Relaxed surfaces of Ti3Mo4 (R-3m)

Miller indices refer to the conventional cell with roughly a = 4.5 Å, c = 19.2 Å. A slab's termination, or an adsorbate's site, needn't be the most stable one. Unless it was free, the lattice is the bulk crystal's, which may come from another functional.

A (11-20) slab (20 Mo and 15 Ti atoms), relaxed in r2SCAN:
35
Lattice="6.8889 0 0 -2.9035 7.1816 0 0 0 23.6448" pbc="T T F"
Mo 4.973 2.047 7.392
Ti 0.604 3.071 7.426
Ti 3.381 4.11 7.426
Mo -0.987 5.134 7.392
Ti 0 0 7.5
Mo 2.707 1.045 7.48
Mo 1.278 6.136 7.48
Ti 4.764 0.526 9.61
Mo 0.385 1.561 9.573
Mo 2.841 2.526 9.591
Ti -1.452 3.591 9.607
Mo 1.144 4.656 9.591
Mo 3.6 5.621 9.573
Ti -0.778 6.656 9.61
Ti 0 0 11.822
Mo 2.621 1.084 11.822
Mo 5.021 2.027 11.822
Ti 0.652 3.056 11.822
Ti 3.333 4.126 11.822
Mo -1.036 5.154 11.822
Mo 1.364 6.098 11.822
Ti 4.764 0.526 14.035
Ti -1.452 3.591 14.038
Ti -0.778 6.656 14.035
Mo 0.385 1.561 14.072
Mo 2.841 2.526 14.054
Mo 1.144 4.656 14.054
Mo 3.6 5.621 14.072
Ti 0 0 16.145
Mo 2.707 1.045 16.165
Ti 0.604 3.071 16.219
Ti 3.381 4.11 16.219
Mo 1.278 6.136 16.165
Mo 4.973 2.047 16.252
Mo -0.987 5.134 16.252

A (10-17) slab (20 Mo and 15 Ti atoms), relaxed in r2SCAN:
35
Lattice="4.4724 0 0 -2.2362 11.0664 0 0 0 23.8064" pbc="T T F"
Ti 0.001 4.762 7.423
Mo -0.001 1.632 7.525
Mo 2.237 6.287 7.512
Ti 0.001 7.891 7.547
Mo 2.237 9.518 7.455
Ti -0.001 11.007 7.542
Mo 2.237 3.026 7.604
Mo 2.236 1.594 9.646
Mo 2.237 4.788 9.578
Ti 2.237 7.947 9.59
Ti 0 3.123 9.729
Mo 0 6.266 9.718
Mo 0 9.45 9.704
Ti 2.236 11.057 9.691
Ti 2.236 0.037 11.843
Mo 0 4.788 11.838
Mo 0 7.966 11.815
Ti 2.236 3.163 11.903
Mo 0 1.538 11.968
Ti 2.236 6.29 11.963
Mo 2.236 9.426 11.991
Mo 0 0.06 14.088
Ti 0 3.203 14.078
Ti 0 6.335 14.115
Mo 2.236 7.942 14.102
Mo 2.236 1.539 14.229
Mo 2.236 4.732 14.161
Ti 0 9.445 14.216
Mo 2.235 3.3 16.202
Mo 2.235 0.039 16.295
Mo 0.001 4.694 16.282
Ti 2.237 6.385 16.264
Ti 2.235 9.502 16.259
Ti -0.001 1.564 16.383
Mo 0 7.875 16.352

A (01-12) slab (32 Mo and 24 Ti atoms), relaxed in r2SCAN:
56
Lattice="6.8889 0 0 0 8.9448 0 0 0 29.0633" pbc="T T F"
Ti 0.16 0 7.656
Ti 4.801 2.165 8.029
Ti 4.801 6.78 8.029
Mo 2.687 0 8.607
Mo 2.786 4.472 8.575
Mo 0.409 2.231 8.882
Mo 0.409 6.714 8.882
Mo 5.061 4.472 9.303
Mo 5.088 0 9.42
Mo 2.854 2.252 9.896
Mo 2.854 6.693 9.896
Ti 0.691 4.472 10.358
Ti 0.698 0 10.492
Ti 5.449 2.234 10.959
Ti 5.449 6.711 10.959
Ti 3.344 0 11.532
Ti 3.32 4.472 11.487
Mo 1.163 2.241 12.002
Mo 1.163 6.704 12.002
Mo 5.847 0 12.536
Mo 5.833 4.472 12.462
Mo 3.554 2.237 12.982
Mo 3.554 6.707 12.982
Mo 1.347 4.472 13.437
Mo 1.351 0 13.506
Ti 6.088 2.239 13.994
Ti 6.088 6.706 13.994
Ti 3.984 0 14.545
Ti 3.986 4.472 14.518
Ti 1.883 2.233 15.07
Ti 1.883 6.712 15.07
Mo 6.624 0 15.627
Mo 6.619 4.472 15.558
Mo 4.417 2.235 16.081
Mo 4.417 6.71 16.081
Mo 2.124 4.472 16.527
Mo 2.138 0 16.601
Mo 6.808 2.231 17.061
Mo 6.808 6.713 17.061
Ti 4.626 4.472 17.531
Ti 4.651 0 17.577
Ti 2.522 2.238 18.104
Ti 2.522 6.706 18.104
Ti 0.384 4.472 18.572
Ti 0.391 0 18.705
Mo 5.117 2.221 19.168
Mo 5.117 6.724 19.168
Mo 2.883 4.472 19.643
Mo 2.91 0 19.761
Mo 0.673 2.241 20.181
Mo 0.673 6.704 20.181
Mo 5.185 0 20.488
Mo 5.284 4.472 20.456
Ti 3.169 2.307 21.034
Ti 3.169 6.637 21.034
Ti 0.922 4.472 21.407

A (01-15) slab (16 Mo and 12 Ti atoms), relaxed in r2SCAN:
28
Lattice="4.4724 0 0 2.2362 9.0808 0 0 0 25.1115" pbc="T T F"
Mo 2.236 0.778 7.517
Mo 4.472 2.66 7.958
Ti 2.236 4.998 8.205
Ti 4.472 7.237 8.564
Ti 4.471 0.191 8.839
Mo 2.236 2.407 9.255
Mo 4.472 4.624 9.501
Mo 2.236 6.863 9.993
Mo 2.236 0.026 10.496
Ti 4.472 2.234 10.887
Ti 2.236 4.403 11.19
Ti 4.472 6.538 11.518
Mo 2.236 8.714 11.908
Mo 2.236 1.859 12.345
Mo 4.473 4.177 12.766
Mo 2.236 6.403 13.203
Ti 4.473 8.579 13.593
Ti 4.473 1.633 13.921
Ti 2.237 3.803 14.224
Mo 4.473 6.01 14.616
Mo 2.237 8.255 15.119
Mo 2.237 1.412 15.611
Mo 4.473 3.629 15.857
Ti 2.237 5.845 16.273
Ti 4.473 7.88 16.548
Ti 4.473 1.038 16.906
Mo 2.236 3.377 17.154
Mo 4.473 5.258 17.595
